Relaxed structures from a DFT study of these cases:
- a 2-atom Ir cluster on α-cristobalite SiO2(101) with 2.4 OSiMe3 and 2.4 OH per nm²
- a single Ir adatom on α-cristobalite SiO2(101) with 2.4 OSiMe3 and 2.4 OH per nm²
- a 3-atom Ir cluster on α-cristobalite SiO2(101) with 2.4 OSiMe3 and 2.4 OH per nm²
- a 4-atom Ir cluster on α-cristobalite SiO2(101) with 2.4 OSiMe3 and 2.4 OH per nm²
- a 5-atom Ir cluster on α-cristobalite SiO2(101) with 2.4 OSiMe3 and 2.4 OH per nm²
- a 6-atom Ir cluster on α-cristobalite SiO2(101) with 2.4 OSiMe3 and 2.4 OH per nm²

They can include metastable forms and reference structures, such as a clean host or a free molecule. Learned potentials proposed many of the starting structures, and made any amorphous part.

A slab (C12H48Ir4O64Si36), relaxed in r2SCAN+rVV10 with the first 40 atoms held:
164
Lattice="12.8567 0 0 -2.0524 12.6918 0 0 0 30.6" pbc="T T F"
H 7.08 2.814 2
H 3.353 5.987 2
H -0.375 9.16 2
H 8.755 12.333 2
H 1.73 0.184 2.474
H 10.859 3.357 2.474
H 7.132 6.53 2.474
H 3.405 9.703 2.474
O 5.86 1.102 3.332
O 2.133 4.275 3.332
O 11.262 7.448 3.332
O 7.535 10.621 3.332
Si 6.589 2.542 3.355
Si 2.862 5.715 3.355
Si -0.866 8.888 3.355
Si 8.264 12.061 3.355
Si 2.254 0.294 3.843
O 9.266 0.518 3.774
Si 11.383 3.467 3.843
O 5.539 3.691 3.774
Si 7.656 6.64 3.843
O 1.812 6.864 3.774
Si 3.929 9.813 3.843
O 10.942 10.037 3.774
O 0 2.816 3.898
O 9.129 5.989 3.898
O 5.402 9.162 3.898
O 1.675 12.335 3.898
Si 5.232 0.017 4.345
O 2.383 1.84 4.29
Si 1.505 3.19 4.345
O 11.512 5.013 4.29
Si 10.634 6.363 4.345
O 7.785 8.186 4.29
Si 6.907 9.536 4.345
O 4.058 11.358 4.29
O 7.806 2.577 4.414
O 4.078 5.75 4.414
O 0.351 8.923 4.414
O 9.48 12.096 4.414
Si 9.105 1.726 4.832
Si 1.645 8.068 4.839
O 10.414 2.67 4.866
Si 5.381 4.892 4.854
O 6.683 5.846 4.862
O 2.957 9.013 4.867
Si 10.777 11.235 4.853
O -0.774 12.189 4.866
O 5.236 0.646 5.834
O 1.535 3.8 5.848
O 10.685 6.958 5.844
O 6.949 10.154 5.845
O 8.875 1.137 6.307
O 1.397 7.488 6.322
O 10.575 10.641 6.342
O 5.227 4.317 6.357
O 5.9 8.17 7.179
O 2.054 11.412 7.216
Si 4.814 0.172 7.318
O 0.492 1.881 7.291
Si 1.124 3.365 7.349
O 9.641 5.027 7.291
Si 10.258 6.522 7.34
Si 6.515 9.657 7.32
O 11.096 0.588 7.648
O 3.611 6.947 7.62
Si 9.584 1.137 7.75
Si 5.867 4.365 7.846
Si 2.116 7.528 7.762
O -0.138 10.07 7.793
Si -1.638 10.665 7.826
O 7.377 3.809 7.864
O 9.151 7.566 7.867
O 5.366 10.613 7.938
O 3.759 1.208 7.967
O 0.021 4.383 7.951
O 6.124 0.137 8.246
Si 5.073 7.256 8.231
Si 12.551 0.883 8.288
O 2.405 3.424 8.327
O 11.542 6.601 8.317
O 7.754 9.71 8.347
Si 1.359 10.416 8.291
O 9.625 2.615 8.408
Si 8.897 4.068 8.368
O 5.855 5.868 8.449
O 2.198 9.033 8.362
O -1.553 12.179 8.4
O 8.734 0.133 8.668
O 4.982 3.418 8.801
O 1.281 6.594 8.772
O 10.325 9.757 8.813
Si 5.317 11.972 8.815
Si 3.636 2.536 8.884
Si -0.077 5.719 8.857
Si 9.004 8.825 8.866
O 4.964 7.993 9.678
H 4.512 8.844 9.696
O 12.459 1.487 9.792
H 6.861 1.725 9.764
O 9.029 4.817 9.788
O 1.407 11.052 9.784
H 12.007 2.326 9.922
H 1.007 11.917 9.916
O 3.387 2.093 10.409
O -0.272 5.319 10.407
O 8.774 8.304 10.361
O 5.163 11.659 10.384
H 8.762 4.395 10.637
H -0.133 8.383 10.605
C 6.611 1.599 10.815
H 9.855 0.196 10.922
H 5.542 1.399 10.9
H 11.032 7.998 10.928
H 6.636 2.671 11.227
H 3.91 5.101 11.236
C -0.822 7.965 11.347
H 5.945 6.977 11.396
H 0.927 3.554 11.529
H 7.41 5.923 11.495
H 6.122 9.816 11.503
Si 7.455 0.121 11.6
H 7.641 10.678 11.698
C 9.289 0.46 11.819
H 5.28 4.144 11.836
Si -0.253 6.255 11.777
H 2.138 6.809 11.763
Si 8.037 8.284 11.833
Si 3.246 2.759 11.931
H 9.696 1.54 12.015
C 4.202 4.369 11.993
C 6.861 6.833 11.967
C 7.061 9.826 12.052
H 0.971 1.914 12.165
Ir 8.208 2.599 12.213
H -0.788 8.621 12.219
C 1.422 2.906 12.253
H 10.498 5.297 12.379
C 1.445 6.411 12.509
H 7.632 12.625 12.686
H 3.527 11.847 12.847
Ir 7.199 4.76 12.912
H 1.851 5.476 12.887
H 3.691 0.567 13.011
H 4.098 4.833 12.978
C 11.493 5.32 12.991
H 6.591 6.795 13.048
H 11.962 4.337 13.131
H 6.848 9.984 13.111
C 4.567 12.079 13.083
C 3.974 1.607 13.191
H 5.062 1.678 13.235
H 9.914 7.32 13.151
C 9.286 8.205 13.2
H 9.921 9.093 13.203
H 1.224 3.278 13.261
H 1.411 7.125 13.336
H 5.053 11.145 13.365
Ir 9.533 4.253 13.55
H 6.648 0.068 13.934
H 11.445 5.886 13.929
H 3.594 1.882 14.179
H 8.75 8.168 14.153
Ir 7.676 3.016 14.563

A slab (C12H48Ir4O64Si36), relaxed in r2SCAN+rVV10 with the first 40 atoms held:
164
Lattice="12.8567 0 0 -2.0524 12.6918 0 0 0 30.6" pbc="T T F"
H 7.08 2.814 2
H 3.353 5.987 2
H -0.375 9.16 2
H 8.755 12.333 2
H 1.73 0.184 2.474
H 10.859 3.357 2.474
H 7.132 6.53 2.474
H 3.405 9.703 2.474
O 5.86 1.102 3.332
O 2.133 4.275 3.332
O 11.262 7.448 3.332
O 7.535 10.621 3.332
Si 6.589 2.542 3.355
Si 2.862 5.715 3.355
Si -0.866 8.888 3.355
Si 8.264 12.061 3.355
Si 2.254 0.294 3.843
O 9.266 0.518 3.774
Si 11.383 3.467 3.843
O 5.539 3.691 3.774
Si 7.656 6.64 3.843
O 1.812 6.864 3.774
Si 3.929 9.813 3.843
O 10.942 10.037 3.774
O 0 2.816 3.898
O 9.129 5.989 3.898
O 5.402 9.162 3.898
O 1.675 12.335 3.898
Si 5.232 0.017 4.345
O 2.383 1.84 4.29
Si 1.505 3.19 4.345
O 11.512 5.013 4.29
Si 10.634 6.363 4.345
O 7.785 8.186 4.29
Si 6.907 9.536 4.345
O 4.058 11.358 4.29
O 7.806 2.577 4.414
O 4.078 5.75 4.414
O 0.351 8.923 4.414
O 9.48 12.096 4.414
Si 9.111 1.73 4.832
Si 1.647 8.069 4.837
O 10.414 2.677 4.864
Si 5.378 4.891 4.851
O 6.684 5.842 4.865
O 2.958 9.014 4.865
Si 10.777 11.233 4.852
O -0.774 12.187 4.865
O 5.272 0.628 5.841
O 10.67 6.984 5.833
O 6.914 10.15 5.848
O 1.505 3.798 5.851
O 8.932 1.18 6.332
O 5.208 4.294 6.345
O 1.409 7.482 6.315
O 10.562 10.613 6.325
O 9.664 4.982 7.183
O 5.873 8.164 7.203
O 2.068 11.391 7.198
Si 4.813 0.157 7.318
O 0.518 1.846 7.28
Si 10.254 6.501 7.313
Si 6.49 9.653 7.327
Si 1.118 3.344 7.36
O 3.612 6.925 7.639
O -0.129 10.024 7.75
O 11.121 0.613 7.772
Si 9.604 1.115 7.79
O 7.364 3.82 7.843
Si 5.826 4.328 7.837
Si 2.122 7.521 7.759
Si -1.633 10.614 7.803
O 3.727 1.194 7.902
O 9.114 7.476 7.898
O 0.022 4.353 8.001
O 5.36 10.614 7.976
O 6.086 0.147 8.304
Si 12.624 0.867 8.344
O 2.425 3.429 8.302
Si 8.886 4.075 8.264
O 11.532 6.564 8.283
Si 5.071 7.228 8.255
O 7.762 9.673 8.31
Si 1.356 10.4 8.269
O 5.85 5.827 8.439
O 2.206 9.024 8.357
O -1.532 12.125 8.365
O 9.592 2.614 8.482
O 8.702 0.129 8.654
O 4.984 3.354 8.797
O 1.276 6.588 8.751
O 10.334 9.672 8.766
Si 3.613 2.49 8.865
Si -0.078 5.716 8.864
Si 8.989 8.778 8.864
Si 5.287 11.979 8.852
O 9.149 4.775 9.719
O 5.01 7.886 9.734
O -0.15 1.496 9.815
H 4.659 8.777 9.833
O 1.376 11.047 9.756
H 0.985 11.917 9.887
H 11.923 1.963 10.23
H 8.029 11.14 10.196
H 7.064 2.08 10.306
H 8.429 5.124 10.261
O 3.322 1.985 10.356
O -0.291 5.469 10.441
O 8.727 8.284 10.363
O 5.161 11.671 10.422
H 0.026 8.62 10.464
H 11.191 8.28 10.835
H 9.627 11.713 10.786
Ir 9.951 2.68 10.879
H 6.854 5.94 11.019
C 8.574 11.547 11.046
H 5.645 1.413 11.108
C 6.708 1.628 11.235
C -0.652 8.232 11.229
H 3.833 4.876 11.333
H 6.327 9.801 11.333
H 0.872 3.57 11.474
H 2.288 6.893 11.586
Si 7.638 0.062 11.661
Si -0.135 6.521 11.714
Ir 9.875 0.569 11.849
H 5.199 3.88 11.83
Si 7.992 7.998 11.82
Si 3.112 2.568 11.906
C 7.455 6.207 11.897
H 8.53 10.816 11.862
H 6.84 2.363 12.033
C 4.154 4.11 12.044
H 8.26 5.48 12.06
H -0.589 8.912 12.083
C 6.49 9.056 12.109
H 0.733 1.983 12.213
C 1.316 2.906 12.217
H 5.588 8.448 12.186
C 1.597 6.569 12.368
H 10.548 5.759 12.544
H 1.935 5.602 12.738
H 3.266 0.271 12.788
H 6.783 6.086 12.753
Ir 10.534 3.598 12.949
H 4.104 4.546 13.045
C 11.565 5.75 12.983
H 10.177 7.88 13.037
H 3.861 11.661 13.04
C 3.658 1.245 13.095
H 12.044 4.705 13.066
H 6.618 9.592 13.052
H 4.739 1.16 13.186
H 1.196 3.357 13.207
H 1.666 7.291 13.186
C 9.213 8.36 13.181
C 4.87 12.038 13.233
H 9.395 9.433 13.274
H 5.462 11.225 13.648
Ir 10.331 1.549 13.931
H 6.863 0.134 13.987
H 11.52 6.207 13.969
H 3.253 1.457 14.088
H 8.801 8.012 14.133

A slab (C12H48Ir4O64Si36, net moment 2 μB), relaxed in PBEsol with the first 40 atoms held:
164
Lattice="12.8567 0 0 -2.0524 12.6918 0 0 0 30.6" pbc="T T F"
H 7.08 2.814 2
H 3.353 5.987 2
H -0.375 9.16 2
H 8.755 12.333 2
H 1.73 0.184 2.474
H 10.859 3.357 2.474
H 7.132 6.53 2.474
H 3.405 9.703 2.474
O 5.86 1.102 3.332
O 2.133 4.275 3.332
O 11.262 7.448 3.332
O 7.535 10.621 3.332
Si 6.589 2.542 3.355
Si 2.862 5.715 3.355
Si -0.866 8.888 3.355
Si 8.264 12.061 3.355
Si 2.254 0.294 3.843
O 9.266 0.518 3.774
Si 11.383 3.467 3.843
O 5.539 3.691 3.774
Si 7.656 6.64 3.843
O 1.812 6.864 3.774
Si 3.929 9.813 3.843
O 10.942 10.037 3.774
O 0 2.816 3.898
O 9.129 5.989 3.898
O 5.402 9.162 3.898
O 1.675 12.335 3.898
Si 5.232 0.017 4.345
O 2.383 1.84 4.29
Si 1.505 3.19 4.345
O 11.512 5.013 4.29
Si 10.634 6.363 4.345
O 7.785 8.186 4.29
Si 6.907 9.536 4.345
O 4.058 11.358 4.29
O 7.806 2.577 4.414
O 4.078 5.75 4.414
O 0.351 8.923 4.414
O 9.48 12.096 4.414
Si 9.113 1.723 4.838
Si 1.654 8.073 4.841
O 10.414 2.683 4.882
Si 5.381 4.888 4.87
O 6.685 5.849 4.881
O 2.963 9.023 4.883
Si 10.778 11.233 4.857
O -0.771 12.191 4.882
O 10.698 6.994 5.84
O 5.271 0.608 5.86
O 1.492 3.784 5.867
O 6.905 10.14 5.868
O 8.942 1.084 6.308
O 1.439 7.491 6.331
O 10.543 10.603 6.328
O 5.213 4.296 6.375
O 9.362 5.215 7.217
Si 10.095 6.658 7.304
Si 4.714 0.318 7.357
O 0.304 2.016 7.425
Si 1.001 3.474 7.386
O 5.687 8.399 7.39
Si 6.418 9.845 7.394
O 1.884 11.59 7.358
O 9.024 7.786 7.729
Si 9.575 1.267 7.784
O 3.676 1.493 7.763
Si 2.064 7.645 7.812
O -0.189 10.018 7.818
Si -1.667 10.685 7.815
O 11.026 0.57 7.933
Si 5.793 4.424 7.894
O -0.076 4.591 7.878
O 3.518 6.94 7.884
O 5.367 10.971 7.913
O 7.279 3.781 8.015
O 9.736 2.823 8.191
Si 8.822 4.156 8.323
O 2.21 9.171 8.337
O -1.478 12.234 8.252
O 5.912 0.333 8.45
Si 12.544 0.887 8.421
O 2.246 3.581 8.419
O 5.89 5.969 8.365
O 11.273 6.644 8.428
Si 5.011 7.331 8.396
Si 1.261 10.495 8.38
O 7.649 9.878 8.451
O 8.534 0.552 8.779
O 1.059 6.852 8.798
O 10.254 9.852 8.833
Si 3.506 2.662 8.875
O 4.828 3.607 8.911
Si -0.225 5.868 8.858
Si 8.911 8.943 8.87
Si 5.21 12.248 8.901
O 8.943 4.735 9.844
O 4.992 7.992 9.887
O 1.23 10.989 9.931
O 12.578 1.389 9.976
H 9.84 4.959 10.148
O 3.218 2.019 10.321
O 8.712 8.247 10.305
H 0.644 11.721 10.273
O -0.338 5.497 10.446
H 4.372 7.606 10.528
H 0.308 8.591 10.492
O 5.166 11.911 10.494
H 0.504 1.028 10.554
H 7.749 2.517 10.699
H 7.963 12.123 10.697
H 9.977 1.227 10.817
H 2.585 5.716 11.033
H 11.471 8.195 11.024
H 2.463 7.499 11.147
H 6.165 1.912 11.229
C -0.315 8.227 11.326
C 9.768 0.301 11.372
H 6.417 6.829 11.363
C 7.235 1.945 11.485
C 2.166 6.548 11.62
Ir -1.088 10.45 11.623
Ir 9.9 12.194 11.578
Si 7.897 0.217 11.666
H 7.819 5.797 11.684
Si 0.292 6.467 11.663
Si 8.379 8.203 11.94
Si 3.033 1.895 11.962
C 7.279 6.692 12.033
H 6.65 10.007 12.004
H 0.828 3.049 12.063
H 2.442 12.58 12.075
H 5.07 3.357 12.209
Ir 1.389 0.03 12.278
H -0.154 8.828 12.294
H 10.316 0.282 12.378
H 7.343 2.502 12.429
H 3.565 4.279 12.412
C 4.058 3.32 12.637
H 2.589 6.513 12.637
C 3.734 0.319 12.746
C 1.328 2.346 12.748
Ir 9.64 10.084 12.689
C 7.339 9.599 12.759
H 0.502 1.616 13.042
H 10.456 7.101 12.95
H 1.008 12.112 13.004
H 6.919 6.518 13.059
H 11.534 5.375 13.234
C -0.279 5.72 13.269
C 9.694 7.803 13.311
H 7.805 10.517 13.265
H 5.284 11.138 13.348
C 5.35 12.234 13.333
H 0.348 4.845 13.506
H 6.775 9.101 13.567
H 4.364 12.638 13.611
H 4.177 0.592 13.718
H 1.614 2.851 13.686
H 4.145 3.24 13.732
H 10.298 8.622 13.84
H -0.182 6.439 14.099
H 9.095 7.328 14.107
H 6.071 12.544 14.107

A slab (C12H48Ir4O64Si36, net moment 2 μB), relaxed in rev-vdW-DF2 with the first 40 atoms held:
164
Lattice="12.8567 0 0 -2.0524 12.6918 0 0 0 30.6" pbc="T T F"
H 7.08 2.814 2
H 3.353 5.987 2
H -0.375 9.16 2
H 8.755 12.333 2
H 1.73 0.184 2.474
H 10.859 3.357 2.474
H 7.132 6.53 2.474
H 3.405 9.703 2.474
O 5.86 1.102 3.332
O 2.133 4.275 3.332
O 11.262 7.448 3.332
O 7.535 10.621 3.332
Si 6.589 2.542 3.355
Si 2.862 5.715 3.355
Si -0.866 8.888 3.355
Si 8.264 12.061 3.355
Si 2.254 0.294 3.843
O 9.266 0.518 3.774
Si 11.383 3.467 3.843
O 5.539 3.691 3.774
Si 7.656 6.64 3.843
O 1.812 6.864 3.774
Si 3.929 9.813 3.843
O 10.942 10.037 3.774
O 0 2.816 3.898
O 9.129 5.989 3.898
O 5.402 9.162 3.898
O 1.675 12.335 3.898
Si 5.232 0.017 4.345
O 2.383 1.84 4.29
Si 1.505 3.19 4.345
O 11.512 5.013 4.29
Si 10.634 6.363 4.345
O 7.785 8.186 4.29
Si 6.907 9.536 4.345
O 4.058 11.358 4.29
O 7.806 2.577 4.414
O 4.078 5.75 4.414
O 0.351 8.923 4.414
O 9.48 12.096 4.414
Si 9.111 1.721 4.841
O 10.417 2.679 4.892
Si 5.38 4.886 4.877
O 6.688 5.849 4.891
Si 1.651 8.068 4.852
O 2.964 9.021 4.893
Si 10.777 11.23 4.864
O -0.768 12.19 4.892
O 10.69 6.999 5.84
O 5.26 0.622 5.86
O 1.518 3.805 5.864
O 6.909 10.16 5.864
O 8.906 1.07 6.301
O 1.428 7.471 6.34
O 10.536 10.593 6.335
O 5.213 4.289 6.384
O 9.374 5.183 7.219
O 0.309 1.978 7.318
Si 10.082 6.645 7.301
O 5.688 8.357 7.315
O 1.897 11.551 7.332
Si 4.701 0.3 7.353
Si 0.988 3.451 7.364
Si 6.394 9.822 7.373
O 8.992 7.764 7.718
Si 9.569 1.215 7.769
O 3.642 1.453 7.789
O -0.118 4.55 7.849
Si 2.056 7.597 7.828
O -0.195 9.995 7.842
Si -1.676 10.664 7.828
O 11.032 0.525 7.862
Si 5.794 4.406 7.908
O 3.521 6.901 7.887
O 5.301 10.91 7.9
O 7.282 3.759 8.035
O 9.73 2.769 8.205
Si 8.837 4.122 8.333
O -1.478 12.216 8.277
O 5.908 0.327 8.44
Si 12.542 0.883 8.357
O 2.201 3.536 8.448
O 5.899 5.953 8.395
O 11.274 6.652 8.415
Si 5.02 7.321 8.367
O 2.203 9.127 8.357
Si 1.273 10.467 8.376
O 7.613 9.862 8.451
O 8.551 0.454 8.756
Si -0.252 5.823 8.845
O 1.062 6.777 8.81
O 10.231 9.827 8.838
Si 3.486 2.638 8.894
O 4.806 3.591 8.909
Si 8.879 8.922 8.865
Si 5.187 12.196 8.887
O 5.026 8.072 9.821
O 12.562 1.488 9.877
O 8.987 4.707 9.854
O 1.261 11.005 9.919
H 9.895 4.847 10.177
H 0.678 11.747 10.211
H 7.369 2.364 10.322
O 8.677 8.208 10.295
O 3.248 2.003 10.36
O -0.411 5.413 10.423
H 0.424 1.099 10.493
H 4.527 7.669 10.549
H 0.188 8.529 10.532
O 5.135 11.875 10.487
H 7.88 12.428 10.678
H 9.808 1.499 10.937
H 11.362 8.125 11.047
H 2.45 5.598 11.097
H 6.477 6.543 11.123
H 5.891 1.885 11.16
C 6.982 1.954 11.264
H 2.392 7.364 11.328
C 9.614 0.529 11.415
C -0.431 8.135 11.35
Si 7.743 0.293 11.631
Ir 9.747 12.254 11.58
Si 0.157 6.367 11.689
C 2.038 6.401 11.727
H 6.434 9.954 11.727
Ir -1.249 10.51 11.683
H 0.837 3.195 11.812
H 7.845 5.715 11.864
Si 8.201 8.18 11.896
Si 3 1.989 12.002
C 7.187 6.592 11.96
H 7.217 2.682 12.057
H 4.021 4.286 12.071
H 2.35 12.649 12.212
Ir 1.229 0.093 12.315
H -0.275 8.723 12.302
H 10.138 0.475 12.413
C 1.258 2.534 12.587
C 7.049 9.565 12.552
C 4.07 3.383 12.698
H 2.431 6.279 12.747
Ir 9.438 10.135 12.683
C 3.628 0.411 12.847
H 0.397 1.839 12.835
H 5.125 3.095 12.772
H 6.636 6.51 12.91
H 10.183 7.084 12.992
H 11.283 5.29 13.14
H 7.475 10.487 13.062
H 0.886 12.229 13.103
C -0.538 5.64 13.264
C 9.448 7.814 13.344
H 6.411 9.103 13.325
H 4.849 11.305 13.272
C 5.216 12.339 13.327
H 1.441 3.091 13.518
H 0.062 4.777 13.58
H 3.727 3.653 13.709
H 6.469 0.264 13.761
H 4.051 0.696 13.824
H 10.063 8.608 13.87
H 6.068 12.361 14.022
H -0.521 6.379 14.079
H 8.819 7.36 14.127

A slab (C12H48Ir4O64Si36), relaxed in PBEsol with the first 40 atoms held:
164
Lattice="12.8567 0 0 -2.0524 12.6918 0 0 0 30.6" pbc="T T F"
H 7.08 2.814 2
H 3.353 5.987 2
H -0.375 9.16 2
H 8.755 12.333 2
H 1.73 0.184 2.474
H 10.859 3.357 2.474
H 7.132 6.53 2.474
H 3.405 9.703 2.474
O 5.86 1.102 3.332
O 2.133 4.275 3.332
O 11.262 7.448 3.332
O 7.535 10.621 3.332
Si 6.589 2.542 3.355
Si 2.862 5.715 3.355
Si -0.866 8.888 3.355
Si 8.264 12.061 3.355
Si 2.254 0.294 3.843
O 9.266 0.518 3.774
Si 11.383 3.467 3.843
O 5.539 3.691 3.774
Si 7.656 6.64 3.843
O 1.812 6.864 3.774
Si 3.929 9.813 3.843
O 10.942 10.037 3.774
O 0 2.816 3.898
O 9.129 5.989 3.898
O 5.402 9.162 3.898
O 1.675 12.335 3.898
Si 5.232 0.017 4.345
O 2.383 1.84 4.29
Si 1.505 3.19 4.345
O 11.512 5.013 4.29
Si 10.634 6.363 4.345
O 7.785 8.186 4.29
Si 6.907 9.536 4.345
O 4.058 11.358 4.29
O 7.806 2.577 4.414
O 4.078 5.75 4.414
O 0.351 8.923 4.414
O 9.48 12.096 4.414
Si 9.108 1.724 4.844
O 10.419 2.672 4.883
Si 5.384 4.891 4.864
O 6.689 5.849 4.879
Si 1.648 8.067 4.852
O 2.963 9.015 4.883
Si 10.779 11.234 4.865
O -0.768 12.191 4.883
O 5.24 0.639 5.849
O 1.542 3.794 5.861
O 10.674 6.956 5.858
O 6.949 10.157 5.853
O 8.871 1.133 6.326
O 1.396 7.492 6.344
O 5.229 4.31 6.371
O 10.575 10.642 6.363
O 5.922 8.163 7.205
Si 4.838 0.168 7.348
O 0.517 1.869 7.323
O 9.668 5.019 7.333
Si 6.531 9.659 7.34
O 2.083 11.401 7.255
Si 1.147 3.36 7.376
Si 10.277 6.521 7.373
O 11.113 0.573 7.642
O 3.626 6.942 7.628
Si 9.6 1.131 7.767
Si 2.128 7.526 7.788
O -0.123 10.061 7.802
O 7.402 3.797 7.867
Si 5.889 4.362 7.859
O 9.165 7.552 7.936
Si -1.626 10.663 7.852
O 3.774 1.194 8.018
O 0.038 4.374 7.994
O 5.374 10.608 7.974
O 6.156 0.153 8.281
Si 12.557 0.878 8.32
O 11.576 6.615 8.34
Si 5.086 7.251 8.26
Si 1.37 10.412 8.333
O 9.658 2.606 8.443
O 2.434 3.425 8.358
Si 8.914 4.06 8.413
O 2.217 9.027 8.414
O 7.781 9.729 8.36
O -1.534 12.175 8.448
O 5.88 5.863 8.476
O 8.767 0.123 8.712
O 5.019 3.412 8.836
O 1.312 6.586 8.818
Si 3.665 2.536 8.929
Si -0.056 5.717 8.903
Si 9.014 8.834 8.919
O 10.353 9.752 8.859
Si 5.339 11.968 8.863
O 4.968 7.968 9.725
H 4.501 8.823 9.735
O 12.436 1.477 9.83
H 6.871 1.681 9.814
O 9.027 4.794 9.845
O 1.393 11.039 9.837
H 11.973 2.327 9.93
H 1.008 11.925 9.947
O 8.759 8.365 10.436
O 5.18 11.638 10.438
O 3.436 2.112 10.47
O -0.265 5.314 10.459
H 8.777 4.353 10.712
H -0.137 8.399 10.757
H 9.873 0.254 10.934
C 6.658 1.604 10.89
H 5.573 1.479 11.027
H 11.008 7.997 11.045
H 6.736 2.73 11.241
H 5.949 6.922 11.441
H 4.083 5.074 11.459
H 7.463 5.856 11.52
C -0.84 7.947 11.477
H 6.072 9.78 11.54
H 0.997 3.629 11.586
Si 7.485 0.109 11.658
C 9.315 0.485 11.856
Si -0.273 6.224 11.859
H 2.126 6.766 11.876
Si 8.009 8.259 11.91
Si 3.282 2.725 12.024
C 6.874 6.764 12.016
H 9.739 1.588 12.083
H 0.974 1.942 12.136
H 5.391 4.011 12.126
H 7.498 10.661 12.136
Ir 8.243 2.571 12.242
C 4.293 4.302 12.215
C 6.93 9.723 12.222
C 1.452 2.923 12.297
H 10.428 5.308 12.386
H -0.819 8.571 12.384
C 1.421 6.358 12.619
H 7.699 12.645 12.714
Ir 7.177 4.721 12.905
H 3.617 0.457 13.002
C 11.452 5.271 13.049
H 1.824 5.408 12.991
H 3.582 11.843 12.99
H 6.611 6.735 13.115
C 3.93 1.484 13.246
H 11.924 4.271 13.171
H 4.127 4.73 13.216
C 4.638 12.089 13.176
H 5.028 1.518 13.33
H 1.229 3.248 13.326
H 9.878 7.296 13.262
C 9.261 8.204 13.281
H 9.913 9.09 13.258
H 6.556 9.647 13.256
Ir 9.545 4.281 13.537
H 1.381 7.07 13.461
H 5.154 11.166 13.477
H 6.757 0.127 13.999
H 11.439 5.844 14
H 3.521 1.727 14.241
H 8.716 8.205 14.24
Ir 7.722 3.017 14.575
